Relaxed surfaces of MgHgTe2 (I-42d)

Miller indices refer to the conventional cell with roughly a = 6.5 Å, c = 13.0 Å. A slab's termination, or an adsorbate's site, needn't be the most stable one. Unless it was free, the lattice is the bulk crystal's, which may come from another functional.

A (101) slab (12 Hg, 12 Mg and 24 Te atoms), relaxed in r2SCAN+rVV10:
48
Lattice="6.4634 0 0 0 14.5441 0 0 0 31.6903" pbc="T T F"
Te 1.958 11.516 7.301
Te 4.372 13.549 8.306
Te 1.448 6.591 8.391
Hg 2.522 9.118 8.364
Hg 6.343 0.755 9.034
Mg 6.391 11.725 9.158
Mg 2.925 4.868 9.832
Te 4.952 9.461 9.975
Te 1.913 2.294 10.161
Mg 0.075 7.321 10.703
Mg 3.321 14.437 10.735
Te 1.51 12.446 11.446
Te 5.046 5.094 11.51
Hg 3.323 10.349 12.064
Hg 0.143 2.77 12.387
Te 4.869 0.661 12.945
Te 1.655 8.115 12.872
Hg 3.329 5.989 13.606
Hg 0.094 13.014 13.796
Te 4.811 10.913 14.444
Te 1.742 3.748 14.477
Mg 3.311 1.537 15.087
Mg 0.06 8.801 15.053
Te 4.984 6.606 15.812
Te 1.752 13.91 15.878
Mg 0.079 4.436 16.604
Mg 3.292 11.716 16.637
Te 4.974 2.225 17.213
Te 1.579 9.604 17.246
Hg 3.326 7.503 17.895
Hg 0.098 14.528 18.085
Te 1.637 5.311 18.746
Te 4.886 12.402 18.818
Hg 3.374 3.203 19.304
Hg 0.091 10.167 19.626
Te 1.814 0.879 20.18
Te 4.741 8.071 20.244
Mg 0.089 6.079 20.955
Mg 3.307 13.196 20.988
Te 5.145 3.678 21.529
Te 1.721 11.056 21.715
Mg 6.157 1.104 21.858
Mg 3.16 8.792 22.532
Hg 3.111 5.218 22.657
Hg 5.753 11.398 23.327
Te 4.68 13.926 23.299
Te 1.14 6.968 23.384
Te 5.189 9.001 24.389

A (001) slab (4 Hg, 4 Mg and 8 Te atoms), relaxed in r2SCAN+rVV10 with the first 6 atoms held:
16
Lattice="6.4634 0 0 0 6.4634 0 0 0 27.349" pbc="T T F"
Hg 3.232 0 12.046
Mg 0 3.232 12.046
Te 4.848 1.661 13.675
Te 1.616 4.803 13.675
Hg 0 0 15.303
Mg 3.232 3.232 15.303
Te 1.248 4.727 6.899
Hg 3.005 4.178 8.784
Mg 0.478 6.354 8.882
Te 1.76 1.788 10.384
Te 5.024 4.991 10.424
Te 1.793 1.472 16.925
Te 4.991 4.675 16.965
Mg 3.71 0.11 18.467
Hg 6.237 2.286 18.565
Te 4.479 1.737 20.45

A (110) slab (10 Hg, 10 Mg and 20 Te atoms), relaxed in r2SCAN+rVV10 with the first 16 atoms held:
40
Lattice="7.9578 0 0 -2.7082 7.4828 0 0 0 34.9499" pbc="T T F"
Hg 3.979 0 14.047
Mg -1.354 3.741 14.047
Te -1.393 6.521 14.015
Te 3.976 2.832 14.079
Hg 0 0 16.332
Te -0.003 2.832 16.301
Mg 2.625 3.741 16.332
Te 2.586 6.521 16.364
Mg 3.979 0 18.618
Te 3.94 2.78 18.586
Hg -1.354 3.741 18.618
Te -1.357 6.573 18.649
Mg 0 0 20.903
Te -0.039 2.78 20.934
Hg 2.625 3.741 20.903
Te 2.622 6.573 20.871
Te -0.133 2.884 6.916
Te 2.408 6.622 6.998
Hg 7.504 0.27 7.804
Mg 2.224 4.01 7.775
Hg -1.293 3.707 9.308
Mg 3.958 0.005 9.355
Te 3.959 2.789 9.493
Te -1.375 6.555 9.563
Te 2.576 6.6 11.682
Mg 7.925 0.011 11.801
Te -0.073 2.799 11.754
Hg 2.589 3.763 11.803
Hg 3.943 0.021 23.147
Mg 6.571 3.752 23.149
Te -1.427 6.54 23.196
Te 3.93 2.859 23.267
Te -0.021 2.813 25.387
Te 2.604 6.53 25.457
Mg 2.604 3.747 25.595
Hg -2.647 7.449 25.642
Hg 6.15 4.011 27.146
Mg 3.578 0.269 27.175
Te 3.762 2.88 27.951
Te -1.487 6.625 28.034

A (102) slab (16 Hg, 16 Mg and 32 Te atoms), relaxed in r2SCAN+rVV10 with the first 18 atoms held:
64
Lattice="6.4634 0 0 0 18.3537 0 0 0 30.4427" pbc="T T F"
Te 1.616 9.163 11.812
Te 4.848 6.95 14.042
Hg 0 0.036 14.074
Te 4.803 2.33 14.074
Hg 0 4.625 14.074
Mg 0 9.213 14.074
Te 4.892 11.507 14.074
Mg 0 13.801 14.074
Te 4.848 16.064 14.106
Te 1.616 13.851 16.337
Te 1.661 0.054 16.368
Mg 3.232 2.348 16.368
Te 1.616 4.611 16.4
Hg 3.232 6.937 16.368
Te 1.571 9.231 16.368
Hg 3.232 11.525 16.368
Mg 3.232 16.114 16.368
Te 4.848 2.398 18.631
Te 1.484 4.571 6.913
Te 1.49 9.146 6.937
Te 1.437 13.71 7.017
Te 1.418 18.338 6.983
Mg 2.76 6.856 7.738
Hg 2.75 2.255 7.817
Mg 2.749 11.432 7.768
Hg 2.698 16.038 7.829
Hg 0.092 4.627 9.325
Mg 6.445 0.008 9.357
Hg 0.138 9.155 9.378
Mg 6.453 13.749 9.368
Te 4.825 6.895 9.534
Te 4.873 11.457 9.492
Te 4.893 16.055 9.538
Te 4.879 2.304 9.585
Te 1.565 0.052 11.699
Te 1.629 4.604 11.747
Te 1.524 13.785 11.737
Mg 3.207 2.306 11.811
Mg 3.225 6.884 11.809
Hg 3.224 11.52 11.801
Hg 3.188 16.087 11.823
Hg 6.455 0.041 18.641
Mg 6.456 4.677 18.634
Mg 6.439 9.255 18.632
Hg 6.419 13.828 18.619
Te 4.861 6.957 18.696
Te 4.797 11.509 18.744
Te 4.756 16.13 18.706
Te 1.593 4.667 20.908
Te 1.647 9.257 20.858
Te 1.662 13.86 20.904
Te 1.642 0.105 20.951
Hg 3.37 2.407 21.065
Hg 3.324 6.934 21.118
Mg 3.213 11.554 21.085
Mg 3.221 16.166 21.074
Hg 5.981 9.307 22.626
Hg 5.93 13.877 22.614
Mg 5.981 0.129 22.675
Mg 5.992 4.705 22.704
Te 4.669 16.205 23.426
Te 4.722 2.415 23.506
Te 4.716 6.99 23.53
Te 4.65 11.577 23.459
